Relaxed structures: Fm-3m Au(111) on P63/mmc Ti3SiC2(0001)

13 cells of Au(111) on 12 of Ti3SiC2(0001), with [3-41] along [1-100]; the film is strained by +1.3% and +1.3% in the plane and −1.8% along its normal. The learned potential PET-MAD placed the film on the substrate, for up to three pairs of terminations. DFT then relaxed up to 6 Å on each side of the interface, with the rest of the substrate held and the rest of the film rigid, and the same atoms of each slab alone.

The interface (Au65C48Si24Ti72), relaxed in r2SCAN+rVV10:
209
Lattice="0 10.6214 0 -9.1984 -5.3107 0 0 0 40.96" pbc="T T F"
Si -9.194 -5.303 6.731
Si -7.661 -2.647 6.731
Si -4.595 -2.647 6.731
Si -9.194 0.008 6.731
Si -6.128 0.008 6.731
Si -3.062 0.008 6.731
Si -7.661 2.663 6.731
Si -4.595 2.663 6.731
Si -1.529 2.663 6.731
Si -6.128 5.319 6.731
Si -3.062 5.319 6.731
Si -1.529 7.974 6.731
Ti -6.132 -3.539 8.872
Ti -7.665 -0.884 8.872
Ti -4.599 -0.884 8.872
Ti -1.533 -0.884 8.872
Ti -6.132 1.771 8.872
Ti -3.066 1.771 8.872
Ti 0 1.771 8.872
Ti -7.665 4.427 8.872
Ti -4.599 4.427 8.872
Ti -1.533 4.427 8.872
Ti -3.066 7.082 8.872
Ti 0 7.082 8.872
C -7.665 -4.426 9.99
C -6.132 -1.771 9.99
C -3.066 -1.771 9.99
C -7.665 0.885 9.99
C -4.599 0.885 9.99
C -1.533 0.885 9.99
C -6.132 3.54 9.99
C -3.066 3.54 9.99
C 0 3.54 9.99
C -4.599 6.195 9.99
C -1.533 6.195 9.99
C 0 8.851 9.99
Ti -7.665 -2.655 11.265
Ti -4.599 -2.655 11.265
Ti -6.132 0.001 11.265
Ti -3.066 0.001 11.265
Ti 0 0.001 11.265
Ti -7.665 2.656 11.265
Ti -4.599 2.656 11.265
Ti -1.533 2.656 11.265
Ti -6.132 5.311 11.265
Ti -3.066 5.311 11.265
Ti 0 5.311 11.265
Ti -1.533 7.967 11.265
C -6.132 -3.54 12.552
C -7.665 -0.885 12.552
C -4.599 -0.885 12.552
C -1.533 -0.885 12.552
C -6.132 1.77 12.552
C -3.066 1.77 12.552
C 0 1.77 12.552
C -7.665 4.426 12.552
C -4.599 4.426 12.552
C -1.533 4.426 12.552
C -3.066 7.081 12.552
C 0 7.081 12.552
Ti -7.665 -4.426 13.661
Ti -6.132 -1.77 13.661
Ti -3.066 -1.77 13.661
Ti -7.665 0.885 13.661
Ti -4.599 0.885 13.661
Ti -1.533 0.885 13.661
Ti -6.132 3.54 13.661
Ti -3.066 3.541 13.661
Ti 0 3.541 13.661
Ti -4.599 6.196 13.661
Ti -1.533 6.196 13.661
Ti 0 8.851 13.661
Si -7.665 -2.655 15.685
Si -4.599 -2.655 15.685
Si -6.132 0 15.685
Si -3.066 0 15.685
Si 0 0 15.685
Si -7.665 2.655 15.685
Si -4.599 2.655 15.685
Si -1.533 2.655 15.685
Si -6.132 5.311 15.685
Si -3.066 5.311 15.685
Si 0 5.311 15.685
Si -1.533 7.966 15.685
Ti -7.665 -4.426 17.709
Ti -6.132 -1.77 17.709
Ti -3.066 -1.77 17.709
Ti -7.665 0.885 17.709
Ti -4.599 0.885 17.709
Ti -1.533 0.885 17.709
Ti -6.132 3.54 17.709
Ti -3.066 3.541 17.709
Ti 0 3.541 17.709
Ti -4.599 6.196 17.709
Ti -1.533 6.196 17.709
Ti 0 8.851 17.709
C -6.13 -3.539 18.809
C -7.664 -0.886 18.809
C -4.595 -0.884 18.812
C -6.13 1.768 18.808
C -3.065 1.769 18.811
C 0 1.769 18.811
C -7.665 4.423 18.809
C -4.599 4.426 18.808
C -1.534 4.425 18.811
C -3.065 7.083 18.812
C -0.001 7.078 18.81
C -1.533 9.735 18.813
Ti -7.667 -2.657 20.075
Ti -4.592 -2.645 20.088
Ti -6.124 0.001 20.084
Ti -3.066 -0.003 20.088
Ti -7.662 2.651 20.076
Ti -4.602 2.654 20.077
Ti -1.529 2.655 20.077
Ti -9.193 5.308 20.077
Ti -6.137 5.312 20.071
Ti -3.064 5.316 20.08
Ti -0.004 5.302 20.078
Ti -1.536 7.96 20.086
C -6.115 -1.758 21.378
C -7.655 0.872 21.373
C -4.595 0.892 21.39
C -1.528 0.878 21.397
C -9.188 3.522 21.388
C -6.137 3.534 21.366
C -3.071 3.547 21.382
C -0.003 3.532 21.379
C -7.665 6.188 21.373
C -4.596 6.21 21.375
C -1.542 6.185 21.387
C -3.062 8.852 21.411
Ti -6.137 -3.529 22.429
Ti -7.659 -0.903 22.438
Ti -9.182 1.733 22.429
Ti -3.049 1.796 22.431
Ti -4.619 4.448 22.417
Ti -1.493 9.732 22.44
Ti -9.184 -3.547 22.467
Ti -4.595 -0.863 22.501
Ti -6.135 1.771 22.469
Ti -7.649 4.415 22.465
Ti -1.54 4.415 22.475
Ti -3.075 7.077 22.494
Au -4.765 -2.609 24.568
Au -6.357 0.036 24.63
Au -7.876 2.582 24.62
Au -1.524 2.555 24.628
Au -3.244 5.163 24.603
Au -9.143 5.276 24.606
Au -7.699 -2.662 24.656
Au -9.158 -0.381 24.669
Au -5.212 3.209 24.706
Au -6.327 5.601 24.667
Au -1.368 7.144 24.716
Au -3.84 1.033 24.808
Au -2.473 -1.142 24.861
Au -6.518 -1.243 27.11
Au -0.955 0.563 27.128
Au -8.544 0.954 27.106
Au -5.806 1.71 27.112
Au -2.999 2.635 27.109
Au -0.153 3.373 27.108
Au -7.913 3.826 27.124
Au -5.071 4.636 27.147
Au -2.168 5.445 27.145
Au -7.289 -4.018 27.152
Au -3.778 -0.369 27.241
Au -4.347 7.38 27.182
Au -1.506 8.297 27.239
Au -8.879 -3.571 29.485
Au -6.049 -2.754 29.485
Au -8.172 -0.711 29.485
Au -5.341 0.106 29.485
Au -2.511 0.923 29.485
Au -7.464 2.148 29.485
Au -4.634 2.965 29.485
Au -1.803 3.782 29.485
Au -6.756 5.008 29.485
Au -3.926 5.825 29.485
Au -1.096 6.642 29.485
Au -3.219 8.685 29.485
Au -0.388 9.502 29.485
Au -7.698 -2.346 31.808
Au -4.867 -1.529 31.808
Au -2.037 -0.712 31.808
Au -6.99 0.513 31.808
Au -4.16 1.33 31.808
Au -1.33 2.147 31.808
Au -9.113 2.556 31.808
Au -6.283 3.373 31.808
Au -3.452 4.19 31.808
Au -0.622 5.007 31.808
Au -8.405 5.415 31.808
Au -5.575 6.232 31.808
Au -2.745 7.05 31.808
Au -7.229 -3.98 34.184
Au -6.522 -1.12 34.184
Au -3.691 -0.303 34.184
Au -0.861 0.514 34.184
Au -8.644 0.922 34.184
Au -5.814 1.739 34.184
Au -2.984 2.556 34.184
Au -0.153 3.373 34.184
Au -7.937 3.782 34.184
Au -5.106 4.599 34.184
Au -2.276 5.416 34.184
Au -4.399 7.459 34.184
Au -1.569 8.276 34.184

The strained slab of Fm-3m Au(111) alone (Au65), relaxed in r2SCAN+rVV10:
65
Lattice="0 10.6214 0 -9.1984 -5.3107 0 0 0 23.04" pbc="T T F"
Au -7.692 -2.366 6.868
Au -4.862 -1.549 6.868
Au -2.032 -0.731 6.868
Au -6.985 0.494 6.868
Au -4.154 1.311 6.868
Au -1.324 2.129 6.868
Au -9.108 2.537 6.867
Au -6.277 3.353 6.868
Au -3.447 4.171 6.868
Au -0.616 4.989 6.868
Au -8.401 5.395 6.868
Au -5.57 6.212 6.868
Au -2.739 7.031 6.868
Au -7.214 -4.005 9.213
Au -6.506 -1.145 9.213
Au -3.676 -0.328 9.213
Au -0.846 0.49 9.213
Au -8.629 0.898 9.213
Au -5.799 1.715 9.213
Au -2.968 2.532 9.213
Au -0.138 3.35 9.213
Au -7.922 3.757 9.213
Au -5.092 4.574 9.213
Au -2.261 5.392 9.213
Au -4.384 7.434 9.213
Au -1.554 8.252 9.213
Au -8.864 -3.599 11.521
Au -6.033 -2.782 11.521
Au -8.156 -0.74 11.521
Au -5.326 0.077 11.521
Au -2.495 0.894 11.521
Au -7.448 2.12 11.521
Au -4.618 2.937 11.521
Au -1.788 3.754 11.521
Au -6.741 4.98 11.521
Au -3.91 5.797 11.521
Au -1.08 6.614 11.521
Au -3.203 8.656 11.521
Au -0.373 9.473 11.521
Au -7.682 -2.375 13.845
Au -4.852 -1.558 13.845
Au -2.022 -0.741 13.845
Au -6.974 0.485 13.845
Au -4.144 1.302 13.845
Au -1.314 2.119 13.845
Au -9.097 2.527 13.845
Au -6.267 3.344 13.845
Au -3.437 4.161 13.845
Au -0.606 4.979 13.845
Au -8.39 5.387 13.845
Au -5.559 6.204 13.845
Au -2.729 7.021 13.845
Au -7.213 -4.008 16.221
Au -6.506 -1.149 16.221
Au -3.676 -0.332 16.221
Au -0.845 0.485 16.221
Au -8.629 0.894 16.221
Au -5.798 1.711 16.221
Au -2.968 2.528 16.221
Au -0.138 3.345 16.221
Au -7.921 3.754 16.221
Au -5.091 4.571 16.221
Au -2.26 5.388 16.221
Au -4.383 7.43 16.221
Au -1.553 8.247 16.221
